Relaxed structures from a DFT study of SiH2(NHtBu)2 adsorbed on bare CoSi2(111), ending in a Si-Co-Si trilayer

They can include metastable forms and reference structures, such as a clean host or a free molecule. Learned potentials proposed many of the starting structures, and made any amorphous part.

A slab (C8Co27H22N2Si55), relaxed in r2SCAN+rVV10 with the first 27 atoms held:
114
Lattice="11.2586 0 0 -5.6293 9.7502 0 0 0 32" pbc="T T F"
Si 0 0 5
Si 3.753 0 5
Si 7.506 0 5
Si -1.876 3.25 5
Si 1.876 3.25 5
Si 5.629 3.25 5
Si -3.753 6.5 5
Si 0 6.5 5
Si 3.753 6.5 5
Co 0 2.167 5.766
Co 3.753 2.167 5.766
Co 7.506 2.167 5.766
Co -1.876 5.417 5.766
Co 1.876 5.417 5.766
Co 5.629 5.417 5.766
Co -3.753 8.667 5.766
Co 0 8.667 5.766
Co 3.753 8.667 5.766
Si 1.876 1.083 6.532
Si 5.629 1.083 6.532
Si 9.382 1.083 6.532
Si 0 4.333 6.532
Si 3.753 4.333 6.532
Si 7.506 4.333 6.532
Si -1.876 7.583 6.532
Si 1.876 7.583 6.532
Si 5.629 7.583 6.532
Si -0.001 2.158 8.036
Si 3.751 2.163 8.049
Si 7.524 2.166 8.045
Si -1.867 5.412 8.04
Si 1.875 5.417 8.043
Si 5.638 5.423 8.041
Si -3.752 8.666 8.039
Si 3.765 8.67 8.041
Si 0.007 8.661 8.053
Co 1.872 1.077 8.837
Co 5.641 1.076 8.847
Co 9.39 1.078 8.847
Co 0.002 4.324 8.835
Co 3.753 4.338 8.83
Co 7.521 4.337 8.835
Co -1.871 7.578 8.845
Co 5.638 7.587 8.845
Co 1.883 7.587 8.853
Si -1.868 3.241 9.636
Si 1.879 3.243 9.617
Si 5.637 3.253 9.577
Si -3.751 6.499 9.634
Si 0.005 6.495 9.592
Si 3.765 6.503 9.624
Si -1.873 9.746 9.6
Si 1.887 9.748 9.643
Si 0.003 -0.001 9.652
Si 1.88 1.065 11.126
Si 9.39 1.07 11.14
Si 0.009 4.326 11.124
Si 3.767 4.343 11.116
Si 7.521 4.336 11.122
Si 5.645 7.587 11.138
Si 5.653 1.071 11.161
Si -1.866 7.584 11.154
Si 1.902 7.59 11.16
Co 5.645 3.259 11.849
Co -1.857 3.241 11.935
Co 1.877 3.239 11.91
Co -3.743 6.503 11.932
Co 0.016 6.519 11.882
Co 3.773 6.502 11.917
Co -1.844 9.734 11.893
Co 0.012 0.005 11.957
Co 1.865 9.735 11.959
Si 3.759 2.172 12.465
Si 7.517 2.174 12.55
Si -1.884 5.404 12.511
Si 1.899 5.4 12.509
Si 0.009 2.165 12.6
Si 5.637 5.407 12.577
Si -3.74 8.673 12.581
Si 3.768 8.672 12.587
Si 0.008 8.655 12.777
H 5.369 1.54 14.27
H 1.982 7.207 14.523
H -0.233 5.954 14.57
H 2.719 0.943 14.879
H -1.287 8.606 14.856
N -0.269 8.726 14.86
H 3.868 3.27 15.143
Si 5.666 0.703 15.435
C -0.435 6.338 15.569
C 1.786 7.493 15.556
H -1.517 6.456 15.681
C 0.297 7.647 15.811
H 2.335 8.412 15.765
H 7.076 0.692 15.862
C 2.389 1.036 15.918
H 1.402 1.502 15.894
H 2.496 3.761 16.128
C 3.478 3.284 16.164
H 2.182 6.703 16.198
H 2.288 0.032 16.339
H -0.097 5.593 16.292
N 4.704 1.218 16.743
C 3.373 1.869 16.738
H 4.149 3.893 16.774
C 0.068 8.044 17.274
H -0.984 8.243 17.483
H 0.661 8.912 17.567
H 5.054 1.061 17.674
H 0.392 7.21 17.9
C 2.895 1.939 18.186
H 1.916 2.419 18.239
H 2.807 0.938 18.614
H 3.591 2.523 18.796

A slab (C8Co27H22N2Si55), relaxed in r2SCAN+rVV10 with the first 27 atoms held:
114
Lattice="11.2586 0 0 -5.6293 9.7502 0 0 0 32" pbc="T T F"
Si 0 0 5
Si 3.753 0 5
Si 7.506 0 5
Si -1.876 3.25 5
Si 1.876 3.25 5
Si 5.629 3.25 5
Si -3.753 6.5 5
Si 0 6.5 5
Si 3.753 6.5 5
Co 0 2.167 5.766
Co 3.753 2.167 5.766
Co 7.506 2.167 5.766
Co -1.876 5.417 5.766
Co 1.876 5.417 5.766
Co 5.629 5.417 5.766
Co -3.753 8.667 5.766
Co 0 8.667 5.766
Co 3.753 8.667 5.766
Si 1.876 1.083 6.532
Si 5.629 1.083 6.532
Si 9.382 1.083 6.532
Si 0 4.333 6.532
Si 3.753 4.333 6.532
Si 7.506 4.333 6.532
Si -1.876 7.583 6.532
Si 1.876 7.583 6.532
Si 5.629 7.583 6.532
Si -0.002 2.166 8.035
Si 3.757 2.158 8.042
Si 7.518 2.168 8.04
Si -1.869 5.408 8.039
Si 1.875 5.404 8.048
Si 5.642 5.408 8.042
Si -3.747 8.67 8.042
Si 3.764 8.672 8.047
Si 0.002 8.666 8.053
Co 1.877 1.085 8.834
Co 9.387 1.086 8.841
Co -0.001 4.323 8.843
Co 3.76 4.319 8.834
Co 7.519 4.329 8.848
Co -1.873 7.58 8.848
Co 1.878 7.582 8.847
Co 5.645 7.581 8.833
Co 5.639 1.08 8.85
Si 0.003 0.002 9.623
Si 1.876 3.248 9.631
Si 5.642 3.25 9.627
Si -3.746 6.491 9.635
Si 0.003 6.494 9.612
Si 3.762 6.493 9.574
Si -1.873 9.748 9.59
Si 1.885 9.749 9.632
Si -1.869 3.244 9.655
Si 1.888 1.082 11.123
Si 9.385 1.085 11.131
Si -0.003 4.326 11.132
Si 3.773 4.319 11.122
Si 7.527 4.325 11.141
Si 5.65 7.571 11.118
Si 5.658 1.083 11.158
Si -1.861 7.57 11.157
Si 1.879 7.582 11.161
Co 3.772 6.489 11.846
Co 0.011 0.006 11.916
Co 1.877 3.241 11.931
Co 5.648 3.248 11.919
Co -3.738 6.489 11.935
Co 0.006 6.516 11.908
Co -1.844 9.738 11.879
Co 1.873 9.733 11.942
Co -1.862 3.24 11.962
Si 3.758 2.176 12.522
Si 1.884 5.406 12.508
Si -3.765 8.656 12.5
Si 3.774 8.658 12.507
Si 0.007 2.163 12.594
Si 7.518 2.16 12.594
Si -1.858 5.41 12.597
Si 5.629 5.416 12.576
Si 0.012 8.681 12.76
H 2.146 7.035 14.29
H 5.252 1.327 14.629
H -2.491 9.623 14.598
H -0.491 7.524 14.835
H 8.394 0.188 14.912
N 0.02 8.414 14.856
H 5.166 8.296 15.275
H 10.502 1.035 15.357
Si 1.71 7.937 15.374
H -2.566 8.149 15.578
C -2.238 9.193 15.566
C 5.338 1.01 15.669
N 2.653 9.316 15.707
C -0.748 9.321 15.843
H 6.371 1.142 15.987
H 4.698 1.663 16.267
C 4.811 8.229 16.307
H -2.796 9.735 16.331
C 10.141 0.959 16.387
H 4.338 7.252 16.443
H 9.446 1.782 16.571
H 1.598 7.117 16.601
C 3.828 9.365 16.614
H 5.677 8.275 16.973
H -0.262 1.071 17.055
C -0.487 8.858 17.278
H -0.762 7.811 17.422
H 0.553 8.996 17.573
H -1.102 9.463 17.946
C 3.351 9.266 18.063
H 2.835 8.321 18.248
H 8.3 0.336 18.297
H 4.203 9.318 18.744

A slab (C8Co27H22N2Si55), relaxed in r2SCAN+rVV10 with the first 27 atoms held:
114
Lattice="11.2586 0 0 -5.6293 9.7502 0 0 0 32" pbc="T T F"
Si 0 0 5
Si 3.753 0 5
Si 7.506 0 5
Si -1.876 3.25 5
Si 1.876 3.25 5
Si 5.629 3.25 5
Si -3.753 6.5 5
Si 0 6.5 5
Si 3.753 6.5 5
Co 0 2.167 5.766
Co 3.753 2.167 5.766
Co 7.506 2.167 5.766
Co -1.876 5.417 5.766
Co 1.876 5.417 5.766
Co 5.629 5.417 5.766
Co -3.753 8.667 5.766
Co 0 8.667 5.766
Co 3.753 8.667 5.766
Si 1.876 1.083 6.532
Si 5.629 1.083 6.532
Si 9.382 1.083 6.532
Si 0 4.333 6.532
Si 3.753 4.333 6.532
Si 7.506 4.333 6.532
Si -1.876 7.583 6.532
Si 1.876 7.583 6.532
Si 5.629 7.583 6.532
Si 0.004 2.16 8.039
Si 3.748 2.164 8.04
Si 7.514 2.161 8.048
Si 1.883 5.414 8.041
Si 5.627 5.422 8.043
Si -3.758 8.667 8.042
Si 0.005 8.659 8.045
Si 3.77 8.662 8.038
Si -1.873 5.413 8.052
Co 1.872 1.082 8.844
Co 5.629 1.076 8.828
Co 9.395 1.075 8.837
Co 0.006 4.33 8.848
Co 3.75 4.332 8.838
Co 7.51 4.337 8.846
Co 1.892 7.58 8.833
Co 5.638 7.581 8.849
Co -1.879 7.576 8.853
Si 3.748 0.001 9.615
Si -1.873 3.246 9.605
Si 1.883 3.243 9.638
Si 5.629 3.248 9.596
Si 0.008 6.498 9.579
Si 3.764 6.499 9.638
Si 1.886 9.748 9.606
Si -3.75 6.497 9.652
Si -5.625 9.741 9.652
Si 1.873 1.079 11.137
Si 5.621 1.079 11.111
Si 9.409 1.081 11.127
Si 3.759 4.324 11.125
Si 1.895 7.575 11.123
Si 5.65 7.573 11.143
Si 0.007 4.32 11.157
Si 7.512 4.342 11.154
Si -1.889 7.579 11.163
Co 3.747 0.001 11.905
Co 1.878 3.237 11.937
Co 5.625 3.244 11.877
Co -1.869 3.272 11.898
Co -0.011 6.49 11.864
Co 3.765 6.502 11.937
Co 1.895 9.742 11.894
Co -3.724 6.476 11.973
Co 5.627 9.742 11.956
Si 7.501 2.158 12.459
Si 1.9 5.401 12.505
Si 0.01 8.689 12.485
Si -0.009 2.163 12.596
Si 3.764 2.164 12.584
Si 5.628 5.408 12.579
Si -3.76 8.665 12.584
Si 3.755 8.662 12.591
Si -1.856 5.42 12.775
H 7.414 3.728 14.386
H 0.614 6.688 14.503
H -1.65 7.882 14.469
H -0.999 4.406 14.834
H 8.872 1.62 14.861
N -1.681 5.17 14.868
H 7.243 1.287 15.478
Si 8.01 4.441 15.518
C 0.414 6.364 15.523
C -1.78 7.578 15.506
C 8.308 1.234 15.715
H 0.915 5.405 15.685
H -2.85 7.521 15.712
H 8.583 0.183 15.824
C -1.079 6.261 15.786
H 7.238 5.611 15.972
H -1.35 8.359 16.136
H 0.853 7.097 16.202
H -0.567 2.383 16.401
N 8.179 3.399 16.858
C 8.632 2.001 16.986
C -1.116 1.95 17.242
C -1.254 5.902 17.267
H 10.483 0.919 17.362
H -0.827 4.927 17.503
H -2.299 5.929 17.583
H 8.207 3.863 17.756
H -0.726 6.657 17.852
H 6.811 1.397 17.987
H -0.855 2.502 18.149
C 7.887 1.38 18.168
H 8.202 0.346 18.32
H 8.09 1.933 19.09

A slab (C8Co27H22N2Si55), relaxed in r2SCAN+rVV10 with the first 27 atoms held:
114
Lattice="11.2586 0 0 -5.6293 9.7502 0 0 0 32" pbc="T T F"
Si 0 0 5
Si 3.753 0 5
Si 7.506 0 5
Si -1.876 3.25 5
Si 1.876 3.25 5
Si 5.629 3.25 5
Si -3.753 6.5 5
Si 0 6.5 5
Si 3.753 6.5 5
Co 0 2.167 5.766
Co 3.753 2.167 5.766
Co 7.506 2.167 5.766
Co -1.876 5.417 5.766
Co 1.876 5.417 5.766
Co 5.629 5.417 5.766
Co -3.753 8.667 5.766
Co 0 8.667 5.766
Co 3.753 8.667 5.766
Si 1.876 1.083 6.532
Si 5.629 1.083 6.532
Si 9.382 1.083 6.532
Si 0 4.333 6.532
Si 3.753 4.333 6.532
Si 7.506 4.333 6.532
Si -1.876 7.583 6.532
Si 1.876 7.583 6.532
Si 5.629 7.583 6.532
Si 0.008 2.153 8.044
Si 3.759 2.165 8.04
Si 7.508 2.152 8.043
Si -1.868 5.419 8.05
Si 1.894 5.421 8.041
Si 5.622 5.421 8.042
Si -3.757 8.669 8.042
Si 0.016 8.671 8.042
Si 3.752 8.657 8.032
Co 1.883 1.08 8.849
Co 9.387 1.062 8.836
Co 0.014 4.33 8.841
Co 7.505 4.33 8.842
Co -1.868 7.589 8.841
Co 1.889 7.583 8.841
Co 5.62 7.586 8.839
Co 5.635 1.082 8.851
Co 3.76 4.331 8.852
Si 9.387 3.239 9.55
Si 3.759 0.005 9.64
Si 1.891 3.244 9.638
Si 5.626 3.244 9.644
Si -3.754 6.504 9.576
Si 0.009 6.502 9.605
Si -5.622 9.745 9.642
Si 1.879 9.742 9.645
Si 3.755 6.497 9.653
Si 9.391 1.046 11.128
Si 1.891 1.076 11.142
Si 5.64 1.08 11.143
Si 0.035 4.326 11.143
Si 3.765 4.331 11.147
Si 7.499 4.324 11.149
Si -1.864 7.602 11.139
Si 1.895 7.579 11.133
Si 5.619 7.585 11.13
Co -1.864 3.231 11.814
Co 3.764 0.001 11.944
Co 1.892 3.247 11.94
Co -3.75 6.505 11.851
Co 0.006 6.495 11.896
Co -5.623 9.738 11.944
Co 1.889 9.739 11.946
Co 5.64 3.249 11.951
Co 3.756 6.5 11.957
Si 0.004 2.159 12.529
Si -1.877 5.407 12.483
Si 3.76 2.164 12.604
Si 7.519 2.16 12.552
Si 1.874 5.419 12.595
Si 5.639 5.425 12.575
Si -3.745 8.658 12.572
Si 0.009 8.659 12.562
Si 3.758 8.664 12.622
H -2.043 5.124 14.196
H -0.318 6.742 14.752
H 9.428 2.039 15.087
H 0.119 3.695 15.129
H 1.434 8.175 15.433
H -0.84 9.308 15.421
Si -2.058 5.571 15.718
N -0.723 6.6 15.675
H -3.405 6.153 15.933
H 10.258 0.988 16.243
C 9.588 1.846 16.15
H 0.935 2.602 16.241
C 0.249 3.449 16.187
C 1.228 7.818 16.447
C -1.017 8.93 16.431
H -2.094 8.787 16.549
H 8.626 1.577 16.596
H 1.771 6.882 16.594
N -2.029 4.201 16.714
H 0.71 4.308 16.676
C -0.272 7.61 16.652
C -1.078 3.079 16.838
H 8.312 3.942 17.057
H 1.613 8.562 17.148
H -0.688 9.689 17.145
C -0.541 7.096 18.063
H -0.015 6.157 18.243
H -1.609 6.925 18.227
C -0.867 2.79 18.326
H -0.183 1.95 18.458
H 9.445 2.535 18.808
H -0.45 3.663 18.831
H -0.207 7.83 18.798

A slab (C8Co27H22N2Si55), relaxed in r2SCAN+rVV10 with the first 27 atoms held:
114
Lattice="11.2586 0 0 -5.6293 9.7502 0 0 0 32" pbc="T T F"
Si 0 0 5
Si 3.753 0 5
Si 7.506 0 5
Si -1.876 3.25 5
Si 1.876 3.25 5
Si 5.629 3.25 5
Si -3.753 6.5 5
Si 0 6.5 5
Si 3.753 6.5 5
Co 0 2.167 5.766
Co 3.753 2.167 5.766
Co 7.506 2.167 5.766
Co -1.876 5.417 5.766
Co 1.876 5.417 5.766
Co 5.629 5.417 5.766
Co -3.753 8.667 5.766
Co 0 8.667 5.766
Co 3.753 8.667 5.766
Si 1.876 1.083 6.532
Si 5.629 1.083 6.532
Si 9.382 1.083 6.532
Si 0 4.333 6.532
Si 3.753 4.333 6.532
Si 7.506 4.333 6.532
Si -1.876 7.583 6.532
Si 1.876 7.583 6.532
Si 5.629 7.583 6.532
Si 0.008 2.2 8.047
Si 3.746 2.167 8.039
Si 7.517 2.164 8.041
Si -1.874 5.414 8.03
Si 1.883 5.412 8.025
Si 5.632 5.416 8.033
Si 3.736 8.644 8.047
Si -0.001 8.652 8.043
Si -3.736 8.649 8.051
Co 1.873 1.08 8.822
Co 5.63 1.07 8.835
Co 9.399 1.079 8.821
Co 3.756 4.334 8.826
Co 7.512 4.33 8.821
Co 5.627 7.579 8.833
Co 0.006 4.376 8.879
Co -1.847 7.561 8.89
Co 1.849 7.557 8.893
Si -1.868 3.248 9.611
Si 1.88 3.245 9.615
Si 5.634 3.252 9.6
Si 3.757 6.495 9.632
Si 7.503 6.494 9.616
Si -5.62 9.743 9.625
Si -1.879 9.746 9.599
Si 1.885 9.749 9.565
Si 0 6.503 9.731
Si 1.885 1.076 11.111
Si 5.633 1.098 11.134
Si 9.41 1.076 11.108
Si 3.794 4.315 11.096
Si 7.498 4.323 11.094
Si 5.626 7.569 11.124
Si 0.01 4.37 11.18
Si -1.843 7.557 11.204
Si 1.841 7.556 11.209
Co 7.52 -0.001 11.838
Co -1.851 3.243 11.897
Co 1.879 3.248 11.898
Co 5.641 3.246 11.898
Co 3.746 6.486 11.923
Co 7.502 6.482 11.894
Co -5.62 9.745 11.929
Co -1.862 9.745 11.886
Co -0.03 6.525 12.349
Si 0.011 2.147 12.546
Si 3.751 2.181 12.539
Si 7.533 2.181 12.486
Si -3.758 8.658 12.531
Si 3.765 8.665 12.549
Si -1.973 5.345 12.586
Si 1.972 5.348 12.56
Si 5.631 5.409 12.589
Si 0.022 8.819 12.709
H 0.791 6.095 13.596
Si -0.792 7.004 14.467
H -2.155 7.568 14.536
H 5.808 1.592 14.598
H 1.198 8.334 14.706
N 0.199 8.561 14.671
H 0.386 3.81 14.759
H 3.598 0.322 15.057
H 7.327 0.964 15.261
H 1.949 5.748 15.39
C 6.264 1.116 15.466
H -0.955 3.363 15.815
C 0.076 3.723 15.802
C -0.056 9.557 15.804
N -0.739 6.051 15.898
C 4.08 0.035 15.993
H -1.689 5.845 16.188
H 6.173 1.805 16.309
H 0.715 2.974 16.276
C 1.629 5.58 16.422
H -2.05 8.9 16.386
C 0.19 5.076 16.504
H 3.947 0.847 16.71
H 2.303 4.831 16.839
H 1.759 6.505 16.983
H 1.632 8.841 16.97
C 0.553 8.98 17.079
H 0.093 8.027 17.335
H 0.389 9.682 17.899
C -0.206 4.925 17.973
H -1.233 4.56 18.059
H 0.446 4.206 18.472
H -0.136 5.881 18.496

A slab (C8Co27H22N2Si55), relaxed in r2SCAN+rVV10 with the first 27 atoms held:
114
Lattice="11.2586 0 0 -5.6293 9.7502 0 0 0 32" pbc="T T F"
Si 0 0 5
Si 3.753 0 5
Si 7.506 0 5
Si -1.876 3.25 5
Si 1.876 3.25 5
Si 5.629 3.25 5
Si -3.753 6.5 5
Si 0 6.5 5
Si 3.753 6.5 5
Co 0 2.167 5.766
Co 3.753 2.167 5.766
Co 7.506 2.167 5.766
Co -1.876 5.417 5.766
Co 1.876 5.417 5.766
Co 5.629 5.417 5.766
Co -3.753 8.667 5.766
Co 0 8.667 5.766
Co 3.753 8.667 5.766
Si 1.876 1.083 6.532
Si 5.629 1.083 6.532
Si 9.382 1.083 6.532
Si 0 4.333 6.532
Si 3.753 4.333 6.532
Si 7.506 4.333 6.532
Si -1.876 7.583 6.532
Si 1.876 7.583 6.532
Si 5.629 7.583 6.532
Si 0.019 2.182 8.037
Si 3.743 2.172 8.035
Si 7.516 2.171 8.039
Si -1.868 5.413 8.029
Si 1.871 5.404 8.037
Si 5.635 5.412 8.039
Si -3.746 8.665 8.043
Si -0.007 8.658 8.043
Si 3.752 8.661 8.045
Co 1.884 1.086 8.842
Co 5.623 1.08 8.836
Co 9.404 1.092 8.841
Co 3.752 4.331 8.841
Co 7.519 4.327 8.837
Co 5.627 7.582 8.838
Co 0.001 4.338 8.862
Co -1.864 7.574 8.853
Co 1.864 7.57 8.865
Si 7.508 0.005 9.527
Si 5.629 3.255 9.617
Si -3.751 6.499 9.62
Si 3.756 6.494 9.64
Si -5.612 9.748 9.636
Si -1.874 9.743 9.627
Si 1.881 3.247 9.654
Si -1.867 3.251 9.655
Si -0.005 6.495 9.68
Si 1.907 1.075 11.134
Si 5.618 1.09 11.137
Si 9.428 1.1 11.129
Si 0.01 4.33 11.143
Si 3.767 4.324 11.129
Si 7.495 4.333 11.102
Si -1.867 7.599 11.14
Si 5.638 7.576 11.129
Si 1.84 7.551 11.172
Co 1.895 9.748 11.788
Co 0.023 0.001 11.938
Co 5.638 3.253 11.921
Co 3.748 6.499 11.938
Co 7.509 6.49 11.911
Co -1.843 9.74 11.939
Co -1.86 3.24 12.023
Co 1.875 3.253 11.963
Co -0.033 6.473 12.091
Si 7.493 2.149 12.453
Si -1.937 5.412 12.512
Si 3.778 8.666 12.524
Si 0.046 2.132 12.589
Si 3.756 2.172 12.604
Si 1.914 5.405 12.566
Si 5.63 5.424 12.594
Si -3.742 8.656 12.583
Si 0.043 8.713 12.67
H -1.922 3.984 13.436
Si -0.341 6.597 14.346
H 1.483 8.139 14.43
N 0.472 8.292 14.534
H 6.059 1.324 14.672
H 0.926 4.743 14.929
H -1.668 6.993 14.872
H 7.637 0.662 15.145
H 3.928 0.027 15.183
N 0.219 5.331 15.358
C 6.596 0.787 15.456
H -1.518 3.245 15.589
C 0.309 9.197 15.748
H 0.144 2.702 15.841
C -1.165 9.413 16.061
C -0.683 3.259 16.291
H 6.58 1.405 16.355
H -1.653 8.503 16.407
H -2.296 5.446 16.5
C -0.259 4.697 16.606
H 2.093 8.397 16.693
H 4.384 0.414 16.849
C 1.028 8.519 16.909
H 0.608 7.535 17.11
H -0.985 2.738 17.203
H 1.749 4.131 17.187
C -1.451 5.446 17.19
H -1.205 6.482 17.431
C 0.894 4.661 17.614
H 0.93 9.129 17.809
H 1.221 5.667 17.88
H -1.764 4.955 18.113
H 0.594 4.142 18.527

A slab (C8Co27H22N2Si55), relaxed in r2SCAN+rVV10 with the first 27 atoms held:
114
Lattice="11.2586 0 0 -5.6293 9.7502 0 0 0 32" pbc="T T F"
Si 0 0 5
Si 3.753 0 5
Si 7.506 0 5
Si -1.876 3.25 5
Si 1.876 3.25 5
Si 5.629 3.25 5
Si -3.753 6.5 5
Si 0 6.5 5
Si 3.753 6.5 5
Co 0 2.167 5.766
Co 3.753 2.167 5.766
Co 7.506 2.167 5.766
Co -1.876 5.417 5.766
Co 1.876 5.417 5.766
Co 5.629 5.417 5.766
Co -3.753 8.667 5.766
Co 0 8.667 5.766
Co 3.753 8.667 5.766
Si 1.876 1.083 6.532
Si 5.629 1.083 6.532
Si 9.382 1.083 6.532
Si 0 4.333 6.532
Si 3.753 4.333 6.532
Si 7.506 4.333 6.532
Si -1.876 7.583 6.532
Si 1.876 7.583 6.532
Si 5.629 7.583 6.532
Si 0.019 2.188 8.04
Si 3.745 2.17 8.038
Si 7.517 2.178 8.045
Si -1.872 5.415 8.026
Si 1.88 5.407 8.03
Si 5.633 5.415 8.03
Si 3.758 8.64 8.047
Si -3.744 8.651 8.043
Si -0.015 8.646 8.051
Co 1.882 1.079 8.83
Co 5.625 1.077 8.842
Co 9.406 1.08 8.823
Co 3.756 4.334 8.831
Co 7.512 4.344 8.834
Co 0.007 4.357 8.847
Co -1.872 7.56 8.883
Co 1.859 7.561 8.871
Co 5.636 7.569 8.854
Si 1.884 9.749 9.513
Si 1.881 3.247 9.621
Si -1.865 3.254 9.615
Si 5.631 3.258 9.612
Si 3.757 6.492 9.645
Si -5.611 9.738 9.629
Si -1.878 9.74 9.623
Si -0.005 6.496 9.708
Si 7.504 6.495 9.668
Si 1.898 1.076 11.119
Si 9.43 1.083 11.109
Si 0.029 4.331 11.127
Si 3.759 4.327 11.113
Si 7.504 4.33 11.099
Si 5.649 7.556 11.147
Si 5.618 1.101 11.152
Si -1.867 7.557 11.182
Si 1.836 7.552 11.18
Co 7.523 0.006 11.774
Co -1.853 3.248 11.912
Co 1.881 3.244 11.915
Co 5.639 3.26 11.911
Co 3.734 6.498 11.944
Co -5.607 9.742 11.931
Co -1.852 9.729 11.923
Co 7.498 6.474 12.031
Co -0.026 6.484 12.159
Si 7.53 2.178 12.453
Si 3.764 8.676 12.515
Si 0.007 2.149 12.564
Si 3.751 2.175 12.578
Si -1.897 5.339 12.56
Si 1.897 5.383 12.575
Si 5.57 5.397 12.595
Si -3.745 8.692 12.571
Si 0.048 8.743 12.665
H -3.206 6.013 13.445
Si -0.36 6.747 14.411
H 5.807 1.445 14.547
H 1.452 8.326 14.505
N 0.433 8.435 14.566
H -1.754 7.176 14.699
H 1.052 3.463 14.877
H 7.414 0.954 15.123
H 2.533 5.545 15.089
H -1.88 9.746 15.142
C 6.353 1.005 15.383
C 0.176 9.383 15.739
N -0.102 5.793 15.824
C 0.834 3.509 15.944
C -1.313 9.48 16.036
H -0.173 3.115 16.104
H 6.246 1.675 16.239
C 2.323 5.508 16.161
H -1.004 5.59 16.238
C 0.934 4.949 16.448
H -1.71 8.547 16.435
H 1.546 2.859 16.462
H 3.083 4.866 16.61
H 2.439 6.514 16.569
H 4.167 0.512 16.782
H 2.004 8.811 16.762
C 0.928 8.844 16.952
H 0.581 7.845 17.21
H 0.76 9.509 17.801
C 0.686 4.964 17.96
H -0.311 4.577 18.189
H 0.764 5.975 18.363
H 1.414 4.332 18.471

The free adsorbate (C8H22N2Si), relaxed in r2SCAN+rVV10:
33
C8H22N2Si
Si 0.077 -1.254 -0.811
H 0.158 -2.145 0.375
H 0.45 -2.052 -2.015
C -3.858 -0.313 -0.747
C -2.427 0.103 -0.406
C -2.167 -0.125 1.081
C -2.228 1.586 -0.742
N -1.504 -0.729 -1.188
H -4.58 0.288 -0.192
H -4.055 -0.173 -1.813
H -4.017 -1.365 -0.503
H -1.144 0.156 1.344
H -2.846 0.485 1.679
H -2.317 -1.173 1.343
H -2.93 2.215 -0.189
H -2.382 1.759 -1.809
H -1.212 1.893 -0.486
H -1.823 -0.893 -2.131
C 1.975 -0.097 1.843
C 2.348 0.053 0.366
C 3.276 -1.093 -0.053
C 3.062 1.386 0.16
N 1.118 0.069 -0.45
H 1.348 0.738 2.16
H 1.425 -1.023 2.014
H 2.872 -0.116 2.467
H 2.787 -2.059 0.093
H 3.54 -1.002 -1.109
H 4.195 -1.091 0.536
H 2.411 2.216 0.442
H 3.352 1.511 -0.887
H 3.966 1.438 0.768
H 1.129 0.807 -1.139

A slab (C8Co27H22N2Si55), relaxed in rev-vdW-DF2 with the first 27 atoms held:
114
Lattice="11.3464 0 0 -5.6732 9.8263 0 0 0 32.2496" pbc="T T F"
Si 0 0 5.039
Si 3.782 0 5.039
Si 7.564 0 5.039
Si -1.891 3.275 5.039
Si 1.891 3.275 5.039
Si 5.673 3.275 5.039
Si -3.782 6.551 5.039
Si 0 6.551 5.039
Si 3.782 6.551 5.039
Co 0 2.184 5.811
Co 3.782 2.184 5.811
Co 7.565 2.184 5.811
Co -1.891 5.459 5.811
Co 1.891 5.459 5.811
Co 5.673 5.459 5.811
Co -3.782 8.735 5.811
Co 0 8.735 5.811
Co 3.782 8.735 5.811
Si 1.891 1.091 6.583
Si 5.673 1.091 6.583
Si 9.455 1.091 6.583
Si 0 4.367 6.583
Si 3.782 4.367 6.583
Si 7.564 4.367 6.583
Si -1.891 7.642 6.583
Si 1.891 7.642 6.583
Si 5.673 7.642 6.583
Si -0.005 2.185 8.099
Si 3.786 2.177 8.104
Si 7.574 2.186 8.101
Si 1.889 5.449 8.108
Si -1.886 5.451 8.1
Si 5.682 5.452 8.104
Si -3.779 8.738 8.104
Si 0.001 8.733 8.115
Si 3.789 8.739 8.108
Co 1.888 1.096 8.906
Co 5.683 1.089 8.918
Co 9.455 1.095 8.916
Co -0.003 4.361 8.918
Co 3.786 4.355 8.906
Co 7.576 4.364 8.919
Co -1.889 7.639 8.916
Co 1.891 7.642 8.916
Co 5.685 7.641 8.905
Si 0 0.002 9.71
Si 3.784 -0.001 9.679
Si -1.886 3.271 9.743
Si 1.889 3.275 9.72
Si 5.683 3.277 9.715
Si -3.778 6.543 9.722
Si 0.002 6.548 9.709
Si 3.788 6.545 9.676
Si 1.896 9.823 9.726
Si 1.901 1.09 11.217
Si 5.696 1.095 11.243
Si 9.449 1.092 11.229
Si -0.006 4.371 11.231
Si 3.798 4.356 11.215
Si 7.579 4.361 11.233
Si -1.884 7.631 11.242
Si 1.893 7.639 11.244
Si 5.687 7.63 11.211
Co 0.004 0.008 12.018
Co 1.886 3.269 12.034
Co 5.688 3.277 12.024
Co -3.774 6.538 12.038
Co 3.797 6.54 11.968
Co 0 6.581 12.027
Co -1.86 9.813 11.986
Co -1.882 3.269 12.065
Co 1.877 9.807 12.057
Si -3.798 8.725 12.638
Si 0.003 2.181 12.726
Si 3.783 2.193 12.663
Si 7.568 2.178 12.732
Si -1.878 5.458 12.737
Si 1.893 5.453 12.66
Si 5.667 5.46 12.727
Si 3.797 8.724 12.654
Si 0.001 8.757 12.901
H 2.114 7.113 14.459
H 5.252 1.331 14.786
H -2.512 9.652 14.75
H 8.43 0.202 15.014
H -0.514 7.597 15.032
N 0.002 8.494 15.072
H 5.207 8.475 15.397
H 10.501 1.147 15.453
Si 1.708 8.027 15.558
C -2.268 9.266 15.748
C 5.348 1.028 15.839
H -2.596 8.214 15.804
N 2.657 9.428 15.839
C -0.776 9.409 16.038
H 6.393 1.168 16.146
H 4.709 1.694 16.438
C 4.859 8.409 16.44
H 2.828 0.017 16.486
C 10.155 1.063 16.496
H 4.414 7.412 16.591
H 9.437 1.874 16.69
C 3.838 9.522 16.741
H 1.646 7.226 16.812
H 5.735 8.49 17.103
H -0.32 1.202 17.154
C -0.522 8.974 17.489
H -0.793 7.919 17.649
H 0.524 9.121 17.789
C 3.374 9.426 18.201
H -1.148 9.589 18.152
H 8.336 0.407 18.432
H 2.888 8.46 18.406
H 4.235 9.517 18.879
